Relaxed structures: P21/m Ta2Se3(10-1) on Fm-3m Co(110)

1 cell of Ta2Se3(10-1) on 4 of Co(110), with [010] along [001]; the film is strained by +2.6% and −0.1% in the plane and −0.6% along its normal. The learned potential PET-MAD placed the film on the substrate, for up to three pairs of terminations. DFT then relaxed up to 6 Å on each side of the interface, with the rest of the substrate held and the rest of the film rigid, and the same atoms of each slab alone.

The interface (40 Co, 12 Se and 8 Ta atoms), relaxed in r2SCAN+rVV10:
60
Lattice="0 3.5023 0 -9.9059 0 0 0 0 35.84" pbc="T T F"
Co -8.668 1.751 6.813
Co -6.191 1.751 6.813
Co -3.715 1.751 6.813
Co -1.238 1.751 6.813
Co -7.429 0 8.052
Co -4.953 0 8.052
Co -2.477 0 8.052
Co 0 0 8.052
Co -8.668 1.751 9.29
Co -6.191 1.751 9.29
Co -3.715 1.751 9.29
Co -1.238 1.751 9.29
Co -7.429 0 10.528
Co -4.953 0 10.528
Co -2.477 0 10.528
Co 0 0 10.528
Co -8.668 1.751 11.766
Co -6.191 1.751 11.766
Co -3.715 1.751 11.766
Co -1.238 1.751 11.766
Co -9.904 0.003 13.006
Co -7.43 0.004 12.997
Co -4.953 0.003 12.996
Co -2.476 0.005 12.993
Co -8.672 1.759 14.246
Co -6.194 1.757 14.239
Co -3.716 1.757 14.238
Co -1.236 1.76 14.24
Co -2.471 0.009 15.443
Co -9.904 0.014 15.47
Co -7.435 0.01 15.452
Co -4.959 0.009 15.456
Co -3.724 1.746 16.691
Co -8.663 1.782 16.739
Co -6.191 1.774 16.685
Co -1.217 1.772 16.694
Co -2.464 3.492 17.795
Co -9.849 0.036 17.909
Co -7.471 0.023 17.855
Co -4.952 0.013 17.852
Se -3.279 2.381 19.752
Se -6.37 0.567 19.873
Se -0.465 0.634 20.11
Ta -8.434 2.34 20.337
Ta -5.13 2.349 21.482
Ta -2.72 0.594 21.58
Ta -9.367 0.559 22.468
Se -7.533 2.315 22.783
Se -4.632 0.591 23.249
Se -1.401 2.343 23.268
Se -9.226 0.585 25.622
Se -6.104 2.334 25.73
Se -3.197 0.582 25.901
Ta -1.304 2.332 26.239
Ta -8.014 2.336 27.385
Ta -5.535 0.582 27.487
Ta -2.334 0.59 28.247
Se -0.525 2.339 28.778
Se -4.181 2.336 29.048
Se -7.436 0.589 29.178

The strained slab of P21/m Ta2Se3(10-1) alone (12 Se and 8 Ta atoms), relaxed in r2SCAN+rVV10:
20
Lattice="0 3.5023 0 -9.9059 0 0 0 0 23.04" pbc="T T F"
Se -3.269 2.345 6.745
Se -6.498 0.594 6.814
Se -0.265 0.594 7.148
Ta -8.347 2.345 7.663
Ta -5.183 2.345 8.416
Ta -2.649 0.594 8.552
Ta -9.354 0.594 9.658
Se -7.499 2.345 10.043
Se -4.584 0.594 10.176
Se -1.421 2.345 10.308
Se -9.248 0.596 12.693
Se -6.126 2.345 12.802
Se -3.219 0.594 12.972
Ta -1.326 2.344 13.311
Ta -8.036 2.347 14.456
Ta -5.556 0.593 14.558
Ta -2.356 0.601 15.318
Se -0.546 2.35 15.849
Se -4.203 2.347 16.119
Se -7.458 0.6 16.25
